Relaxed structures: Fd-3m Co3O4(100) on I-42d CaGeN2(001)

1 cell of Co3O4(100) on 1 of CaGeN2(001), with [01-1] along [010]; the film is strained by −4.2% and −4.2% in the plane and +4.6% along its normal. The learned potential PET-MAD placed the film on the substrate, for up to three pairs of terminations. DFT then relaxed up to 6 Å on each side of the interface, with the rest of the substrate held and the rest of the film rigid, and the same atoms of each slab alone.

The interface (11 Ca, 33 Co, 11 Ge, 22 N and 44 O atoms), relaxed in r2SCAN+rVV10:
121
Lattice="5.4352 0 0 0 5.4352 0 0 0 56" pbc="T T F"
N 0.778 1.96 6.559
Ca 2.791 2.735 6.944
Ge 0.262 0.447 7.233
N 1.355 4.582 7.944
N 4.088 0.88 8.035
Ca 0.104 2.784 8.88
Ge 2.734 5.411 8.903
N 3.634 4.009 9.722
N 1.813 1.285 9.859
Ca 5.413 0.003 10.684
Ge 2.728 2.687 10.677
N 1.351 3.634 11.526
N 4.066 1.784 11.599
Ca 2.718 0 12.443
Ge 0 2.718 12.443
N 0.928 1.359 13.327
N 4.507 4.076 13.327
Ge 0 0 14.21
Ca 2.718 2.718 14.21
N 4.076 0.928 15.093
N 1.359 4.507 15.093
Ge 2.718 0 15.977
Ca 0 2.718 15.977
N 1.789 1.359 16.86
N 3.646 4.076 16.86
Ca 0 0 17.744
Ge 2.718 2.718 17.744
N 4.076 1.789 18.627
N 1.359 3.646 18.627
Ca 2.718 0 19.51
Ge 0 2.718 19.51
N 4.494 4.11 20.286
N 0.889 1.399 20.508
Ca 2.741 2.784 21.274
Ge 5.361 5.404 21.282
N 3.932 0.888 22.055
N 1.221 4.497 22.251
Ca 0.047 2.494 22.911
Ge 2.679 5.373 23.04
N 3.602 3.84 23.53
N 1.867 1.234 24.143
Ge 2.916 2.632 24.756
Ca 0.217 4.836 25.107
N 4.427 2.927 25.835
O 1.785 3.362 25.995
Co 0.386 2.035 26.402
O 4.716 0.587 26.603
Co 3.336 3.317 27.359
O 0.7 1.824 28.264
O 0.719 4.764 28.322
Co 4.767 0.541 28.44
Co 2.031 0.548 28.512
O 3.398 1.858 28.622
O 3.398 4.71 28.651
Co 0.7 3.308 29.471
O 2.155 0.577 30.42
O 4.685 0.57 30.377
Co 3.419 1.936 30.557
Co 3.417 4.643 30.57
O 2.139 3.288 30.727
O 4.691 3.289 30.722
Co 0.684 0.579 31.593
O 3.42 2.073 32.513
O 3.42 4.51 32.513
Co 2.061 3.291 32.621
Co 4.779 3.291 32.621
O 0.703 2.073 32.73
O 0.703 4.51 32.73
Co 3.42 0.574 33.671
O 1.921 3.291 34.612
O 4.919 3.291 34.612
Co 0.703 1.933 34.72
Co 0.703 4.65 34.72
O 1.921 0.574 34.828
O 4.919 0.574 34.828
Co 3.42 3.291 35.77
O 0.703 1.793 36.711
O 0.703 4.79 36.711
Co 2.061 0.574 36.819
Co 4.779 0.574 36.819
O 3.42 1.793 36.927
O 3.42 4.79 36.927
Co 0.703 3.291 37.868
O 2.201 0.574 38.809
O 4.639 0.574 38.809
Co 3.42 1.933 38.918
Co 3.42 4.65 38.918
O 2.201 3.291 39.026
O 4.639 3.291 39.026
Co 0.703 0.574 39.967
O 3.42 2.073 40.908
O 3.42 4.51 40.908
Co 2.061 3.291 41.016
Co 4.779 3.291 41.016
O 0.703 2.073 41.124
O 0.703 4.51 41.124
Co 3.42 0.574 42.066
O 1.921 3.291 43.007
O 4.919 3.291 43.007
Co 0.703 1.933 43.115
Co 0.703 4.65 43.115
O 1.921 0.574 43.223
O 4.919 0.574 43.223
Co 3.42 3.291 44.164
O 0.703 1.793 45.106
O 0.703 4.79 45.106
Co 2.061 0.574 45.214
Co 4.779 0.574 45.214
O 3.42 1.793 45.322
O 3.42 4.79 45.322
Co 0.703 3.291 46.263
O 2.201 0.574 47.204
O 4.639 0.574 47.204
Co 3.42 1.933 47.312
Co 3.42 4.65 47.312
O 2.201 3.291 47.42
O 4.639 3.291 47.42
Co 0.703 0.574 48.362
O 3.42 2.073 49.303
Co 2.061 3.291 49.411
O 0.703 4.51 49.519

The strained slab of Fd-3m Co3O4(100) alone (33 Co and 44 O atoms), relaxed in r2SCAN+rVV10:
77
Lattice="5.4352 0 0 0 5.4352 0 0 0 38.4" pbc="T T F"
O 1.982 3.197 7.596
Co 0.49 2.354 7.926
O 4.416 1.443 7.959
Co 3.405 3.092 8.578
O 0.53 4.882 9.554
O 0.599 1.928 9.726
Co 1.889 0.601 9.827
Co 4.607 0.688 9.753
O 3.296 4.736 9.866
O 3.233 1.923 10.064
Co 0.558 3.497 10.812
O 2.019 0.578 11.732
O 4.554 0.571 11.688
Co 3.278 1.954 11.913
Co 3.286 4.657 11.861
O 2.004 3.315 12.061
O 4.556 3.31 12.057
Co 0.549 0.607 12.918
O 3.287 2.102 13.845
O 3.287 4.54 13.845
Co 1.928 3.321 13.953
Co 4.646 3.321 13.953
O 0.569 2.102 14.061
O 0.569 4.54 14.061
Co 3.287 0.603 15.003
O 1.788 3.321 15.944
O 4.786 3.321 15.944
Co 0.569 1.962 16.052
Co 0.569 4.68 16.052
O 1.788 0.603 16.16
O 4.786 0.603 16.16
Co 3.287 3.321 17.101
O 0.569 1.822 18.043
O 0.569 4.82 18.043
Co 1.928 0.603 18.151
Co 4.646 0.603 18.151
O 3.287 1.822 18.259
O 3.287 4.82 18.259
Co 0.569 3.321 19.2
O 2.068 0.603 20.141
O 4.506 0.603 20.141
Co 3.287 1.962 20.249
Co 3.287 4.68 20.249
O 2.068 3.321 20.357
O 4.506 3.321 20.357
Co 0.569 0.603 21.299
O 3.287 2.102 22.24
O 3.287 4.54 22.24
Co 1.928 3.321 22.348
Co 4.646 3.321 22.348
O 0.569 2.102 22.456
O 0.569 4.54 22.456
Co 3.287 0.603 23.397
O 1.788 3.321 24.339
O 4.786 3.321 24.339
Co 0.569 1.962 24.447
Co 0.569 4.68 24.447
O 1.788 0.603 24.555
O 4.786 0.603 24.555
Co 3.287 3.321 25.496
O 0.569 1.822 26.437
O 0.569 4.82 26.437
Co 1.928 0.603 26.546
Co 4.646 0.603 26.546
O 3.287 1.822 26.654
O 3.287 4.82 26.654
Co 0.569 3.321 27.595
O 2.068 0.603 28.536
O 4.506 0.603 28.536
Co 3.287 1.962 28.644
Co 3.287 4.68 28.644
O 2.068 3.321 28.752
O 4.506 3.321 28.752
Co 0.569 0.603 29.694
O 3.287 2.102 30.635
Co 1.928 3.321 30.743
O 0.569 4.54 30.851
